Relaxed surfaces of Rb4La4ReTa6SbO28 (P1)

Miller indices refer to the conventional cell with roughly a = 7.8 Å, b = 7.8 Å, c = 11.1 Å, alpha = 90.0°, beta = 87.2°, gamma = 90.0°. A slab's termination, or an adsorbate's site, needn't be the most stable one. Unless it was free, the lattice is the bulk crystal's, which may come from another functional.

A (001) slab (4 La, 28 O, 4 Rb, 1 Re, 1 Sb and 6 Ta atoms), relaxed in r2SCAN with the first 22 atoms held:
44
Lattice="7.7718 0 0 0.0037 7.7954 0 0 0 26.8633" pbc="T T F"
O 7.671 1.903 11.492
O 0.206 5.838 11.528
O 3.774 5.835 11.516
O 4.091 1.896 11.553
O 1.984 3.745 11.73
O 5.884 7.644 11.692
O 4.189 3.879 13.201
O 7.566 3.848 13.337
La 2.008 1.833 13.383
La 5.91 1.957 13.39
La 5.91 5.725 13.371
La 2.013 5.845 13.391
O 3.6 7.745 13.351
O 0.278 7.769 13.453
O 5.842 7.778 14.937
O 2.024 3.884 15.01
O 0.114 1.921 15.179
O 3.903 1.927 15.152
O 0.031 5.779 15.155
O 3.985 5.77 15.162
O 5.86 3.796 15.365
Re 0.032 7.743 15.491
Rb 2.059 1.84 8.418
Rb 5.786 5.572 8.437
O 0.24 3.834 9.313
O 3.764 3.811 9.311
O 4.096 7.738 9.313
O 7.629 7.704 9.27
Ta 0.024 7.751 11.02
Ta 0.065 3.857 11.073
Sb 3.926 3.859 11.147
Ta 3.941 7.758 11.073
O 1.964 0.197 11.254
O 5.906 4.127 11.251
O 1.993 7.664 15.487
Ta 0.075 3.847 15.58
Ta 3.924 3.854 15.64
Ta 3.945 7.748 15.577
O 7.549 7.768 17.18
O 0.175 3.878 17.363
O 3.783 3.867 17.406
O 4.144 7.772 17.352
Rb 1.997 5.943 18.108
Rb 5.845 2.078 18.194
